Relaxed point defects in Cu2HgGeS4 (Pmn21)

Each is one defect in a periodic cell, named by the atoms that it adds and removes. Nearby atoms may have rearranged, and its site needn't be the most stable one. Unless it was free, the lattice is the bulk crystal's, which may come from another functional.

One interstitial Ni atom (Cu16Ge8Hg8NiS32, charge +2, atomic moments summing to 1.9 μB), loosely relaxed in HSE06:
65
Lattice="7.7042 6.544 -6.3155 7.7042 -6.544 -6.3155 -7.7042 6.544 -6.3155" pbc="T T T"
Ni 7.716 6.299 -16.593
Ge 3.87 8.638 -15.79
Cu 5.569 5.387 -15.591
S 3.74 4.236 -15.146
S 5.707 7.603 -14.977
S 7.716 4.568 -14.898
Cu 1.92 1.103 -12.653
Cu 5.789 1.201 -12.658
Cu 9.645 1.2 -12.66
Cu 1.941 7.656 -12.666
Cu 13.517 1.105 -12.649
Hg 3.838 4.268 -12.602
Ge 0.013 4.473 -12.611
Ge 7.717 4.5 -12.617
Cu 5.814 7.71 -12.648
S 7.717 2.336 -12.093
S 0.014 8.793 -12.1
S 0.013 2.306 -12.029
S 1.782 5.528 -11.768
S 5.936 5.546 -11.813
S 3.842 1.914 -11.69
S 11.59 1.912 -11.689
S 3.85 8.455 -11.675
Hg 7.717 2.27 -9.551
Hg 0.011 8.679 -9.597
Cu 5.83 -1.076 -9.474
Cu 9.603 -1.079 -9.475
Ge 3.855 2.093 -9.475
Hg 0.012 2.589 -9.512
Cu -1.963 5.441 -9.483
Cu 1.988 5.439 -9.481
Cu 5.781 5.42 -9.51
Ge -3.866 8.644 -9.443
Ge 3.892 8.642 -9.442
Cu 2.16 -1.158 -9.277
S 3.874 4.25 -8.868
S -3.849 4.25 -8.867
S 3.99 -2.309 -8.83
S 2.02 1.057 -8.662
S 5.627 1.055 -8.636
S 9.804 1.053 -8.635
S 7.716 4.615 -8.56
S -2.079 7.606 -8.63
S 2.104 7.606 -8.63
S 5.648 7.551 -8.627
S 7.716 -1.932 -8.513
S 0.012 4.795 -8.463
Cu 5.791 1.114 -6.351
Hg -3.524 4.139 -6.391
Hg 3.55 4.14 -6.392
Ge 7.716 4.39 -6.359
Hg 3.892 -2.278 -6.286
Cu 1.92 1.166 -6.333
Ge 0.012 4.499 -6.237
S 0.014 2.339 -5.71
S 1.795 -0.998 -5.498
S 5.947 -1.016 -5.454
S 3.882 1.912 -5.36
S -6.01 5.516 -5.393
S 6.035 5.516 -5.393
S -1.748 5.603 -5.438
S 1.773 5.603 -5.439
Cu 1.948 -1.125 -3.194
Hg 0.012 2.264 -3.156
S 2.082 1.008 -2.313

One interstitial Ni atom (Cu16Ge8Hg8NiS32, charge +1, atomic moments summing to 1 μB), relaxed in HSE06:
65
Lattice="7.7042 6.544 -6.3155 7.7042 -6.544 -6.3155 -7.7042 6.544 -6.3155" pbc="T T T"
Cu 5.764 5.443 -15.792
Ge 3.853 8.66 -15.756
S 3.855 4.23 -15.248
S 5.624 7.597 -14.922
S 7.683 4.63 -14.832
Hg 3.855 3.809 -12.823
Cu 1.887 1.084 -12.641
Cu 5.824 1.086 -12.64
Cu 9.616 1.144 -12.6
Cu 13.504 1.147 -12.599
Ge 0.024 4.427 -12.62
Ge 7.683 4.427 -12.62
Cu 1.872 7.763 -12.626
Cu 5.836 7.763 -12.627
Ge -0.023 10.988 -12.596
S 0.026 2.29 -12.007
S 7.685 2.29 -12.008
Ni 3.853 6.236 -12.027
S -0.037 8.846 -12.002
S 11.559 1.925 -11.659
S 1.727 5.593 -11.696
S 5.981 5.594 -11.696
S 3.854 1.735 -11.607
S 3.854 8.537 -11.637
Cu 1.926 -1.13 -9.451
Cu 5.782 -1.128 -9.452
Cu 9.649 -1.103 -9.475
Hg 0.009 2.293 -9.469
Hg 7.701 2.292 -9.47
Cu -1.91 5.411 -9.482
Hg -0.002 8.815 -9.468
Ge 3.854 2.089 -9.384
Cu 1.952 5.447 -9.41
Cu 5.756 5.45 -9.41
Ge 3.854 8.676 -9.385
S 3.854 4.247 -8.861
S -3.85 4.276 -8.898
S 3.854 -2.26 -8.844
S 2.071 1.025 -8.6
S 5.638 1.025 -8.6
S 9.788 1.052 -8.606
S -2.084 7.564 -8.623
S 2.082 7.606 -8.585
S 5.627 7.606 -8.584
S 7.728 -1.914 -8.517
S 0.01 4.631 -8.499
S 7.697 4.631 -8.499
Hg -3.85 4.427 -6.406
Hg 3.853 -2.264 -6.306
Cu 1.914 1.089 -6.31
Cu 5.795 1.09 -6.31
Hg 3.855 4.269 -6.32
Ge 0.028 4.445 -6.28
S 0.041 2.302 -5.687
S 1.742 -1.055 -5.459
S 5.966 -1.055 -5.46
S 1.789 5.526 -5.454
S 5.921 5.526 -5.455
S 3.854 1.898 -5.398
S -5.95 5.487 -5.435
S -1.75 5.488 -5.436
Cu 1.914 -1.136 -3.166
Ge 3.853 2.058 -3.183
Hg 0.007 2.271 -3.154
S 2.086 1.019 -2.308

One interstitial Ni atom (Cu16Ge8Hg8NiS32), loosely relaxed in HSE06:
65
Lattice="7.7042 6.544 -6.3155 7.7042 -6.544 -6.3155 -7.7042 6.544 -6.3155" pbc="T T T"
Cu 5.77 5.446 -15.775
Ge 3.885 8.638 -15.757
S 3.859 4.265 -15.201
S 5.666 7.597 -14.946
S 7.67 4.576 -14.823
Cu 1.868 1.255 -12.839
Cu 5.837 1.054 -12.696
Hg 3.77 4.267 -12.656
Cu 5.753 7.636 -12.653
Cu 9.606 1.109 -12.628
Cu 13.454 1.12 -12.645
Ge 7.675 4.414 -12.599
Cu 1.91 7.67 -12.637
Ge 0.006 11.019 -12.576
S -0.041 2.305 -12.065
S 7.69 2.265 -12.024
S 0.013 8.86 -12.031
S 3.93 1.913 -11.787
S 1.738 5.522 -11.765
S 5.901 5.486 -11.788
S 11.538 1.909 -11.668
S 3.84 8.464 -11.673
Ni 2.427 0.991 -10.485
Cu 5.773 -1.098 -9.482
Cu 9.651 -1.117 -9.493
Hg 0.145 2.198 -9.498
Hg 7.776 2.302 -9.489
Cu -1.924 5.388 -9.486
Cu 1.918 5.399 -9.463
Cu 5.783 5.411 -9.494
Ge -3.825 8.661 -9.463
Hg 0.023 8.784 -9.497
Cu 1.918 -1.233 -9.407
Ge 3.915 2.104 -9.375
Ge 3.86 8.625 -9.447
S 3.88 -2.312 -8.88
S -3.838 4.244 -8.858
S 3.864 4.261 -8.872
S -2.066 7.553 -8.664
S 9.815 1.028 -8.615
S 5.705 1.053 -8.609
S 2.091 7.557 -8.612
S 5.63 7.555 -8.626
S 7.712 -1.879 -8.517
S -0.005 4.567 -8.531
S 7.705 4.64 -8.487
S 2.078 0.918 -8.368
Hg 3.853 -2.289 -6.342
Ge 7.672 -2.083 -6.294
Cu 5.801 1.145 -6.312
Hg -3.84 4.277 -6.318
Hg 3.87 4.277 -6.33
Ge 0.004 4.421 -6.307
Cu 1.831 1.086 -6.058
S -0.062 2.286 -5.692
S 5.905 -1.014 -5.469
S -1.759 5.492 -5.466
S 1.773 5.49 -5.474
S 1.759 -1.114 -5.421
S 3.853 1.925 -5.369
S 5.933 5.529 -5.444
S -5.91 5.564 -5.441
Hg -0.044 2.328 -3.158
Cu 1.944 -1.182 -3.133
S 2.074 1.036 -2.421
